Relaxed point defects in LaIn4 (Cmmm)

Each is one defect in a periodic cell, named by the atoms that it adds and removes. Nearby atoms may have rearranged, and its site needn't be the most stable one. Unless it was free, the lattice is the bulk crystal's, which may come from another functional.

One La vacancy (In48La11), relaxed in r2SCAN:
59
Lattice="0 0 9.4305 -7.1031 -12.0708 0 7.1031 -12.0708 0" pbc="T T T"
In -2.256 -19.362 0
In 2.256 -19.362 0
In 0 -17.04 0
La -2.373 -14.498 0
La 2.373 -14.498 0
In 0 -12.058 0
In -4.846 -11.974 0
In 4.846 -11.974 0
La -2.335 -9.605 0
La 2.335 -9.605 0
In 0 -7.041 0
In -2.441 -4.984 0
In 2.441 -4.984 0
La 0 -2.522 0
In 0 -19.353 2.245
In -4.853 -9.795 2.238
In 4.853 -9.795 2.238
In 0 -24.066 2.265
In -2.33 -16.993 2.304
In 2.33 -16.993 2.304
In -4.755 -14.233 2.342
In 4.755 -14.233 2.342
In -2.382 -7.145 2.343
In 2.382 -7.145 2.343
In 0 -14.254 2.366
In -2.374 -12.04 2.376
In 2.374 -12.04 2.376
In 0 -9.81 2.397
In 0 -4.909 2.379
La 0 -21.653 4.715
In -2.335 -19.113 4.715
In 2.335 -19.113 4.715
In 0 -17.037 4.715
La -2.381 -14.541 4.715
La 2.381 -14.541 4.715
In -4.744 -12.039 4.715
In 0 -12.045 4.715
In 4.744 -12.039 4.715
La -2.429 -9.576 4.715
La 2.429 -9.576 4.715
In 0 -7.123 4.715
In -2.349 -4.978 4.715
In 2.349 -4.978 4.715
La 0 -2.445 4.715
In 0 -9.81 7.033
In -2.33 -16.993 7.126
In 2.33 -16.993 7.126
In 0 -14.254 7.064
In -4.755 -14.233 7.088
In 4.755 -14.233 7.088
In -2.374 -12.04 7.055
In 2.374 -12.04 7.055
In -2.382 -7.145 7.087
In 2.382 -7.145 7.087
In 0 -4.909 7.051
In 0 -24.066 7.166
In 0 -19.353 7.186
In -4.853 -9.795 7.192
In 4.853 -9.795 7.192

One In vacancy (In47La12), relaxed in r2SCAN:
59
Lattice="0 0 9.4305 -7.1031 -12.0708 0 7.1031 -12.0708 0" pbc="T T T"
La 0 -21.711 0
In -2.238 -19.062 0
In 2.238 -19.062 0
La -2.38 -14.533 0
La 2.38 -14.533 0
In -4.727 -12.074 0
In 0 -12.061 0
In 4.727 -12.074 0
La -2.385 -9.596 0
La 2.385 -9.596 0
In 0 -7.128 0
In -2.381 -5.004 0
In 2.381 -5.004 0
La 0 -2.466 0
In 0 -19.203 2.262
In -2.255 -16.973 2.325
In 2.255 -16.973 2.325
In 0 -14.304 2.328
In -2.408 -7.161 2.346
In 2.408 -7.161 2.346
In 0 -4.923 2.347
In -4.734 -14.305 2.361
In 4.734 -14.305 2.361
In -2.366 -12.072 2.355
In 2.366 -12.072 2.355
In -4.741 -9.827 2.356
In 0 -9.829 2.352
In 4.741 -9.827 2.356
In 0 -0.011 2.368
La 0 -21.674 4.715
In -2.344 -19.166 4.715
In 2.344 -19.166 4.715
In 0 -17.06 4.715
La -2.365 -14.55 4.715
La 2.365 -14.55 4.715
In -4.742 -12.068 4.715
In 0 -12.096 4.715
In 4.742 -12.068 4.715
La -2.362 -9.599 4.715
La 2.362 -9.599 4.715
In 0 -7.074 4.715
In -2.421 -4.993 4.715
In 2.421 -4.993 4.715
La 0 -2.485 4.715
In -2.255 -16.973 7.105
In 2.255 -16.973 7.105
In -4.734 -14.305 7.07
In 0 -14.304 7.103
In 4.734 -14.305 7.07
In -2.366 -12.072 7.076
In 2.366 -12.072 7.076
In -4.741 -9.827 7.074
In 0 -9.829 7.078
In 4.741 -9.827 7.074
In -2.408 -7.161 7.085
In 2.408 -7.161 7.085
In 0 -4.923 7.084
In 0 -0.011 7.063
In 0 -19.203 7.168
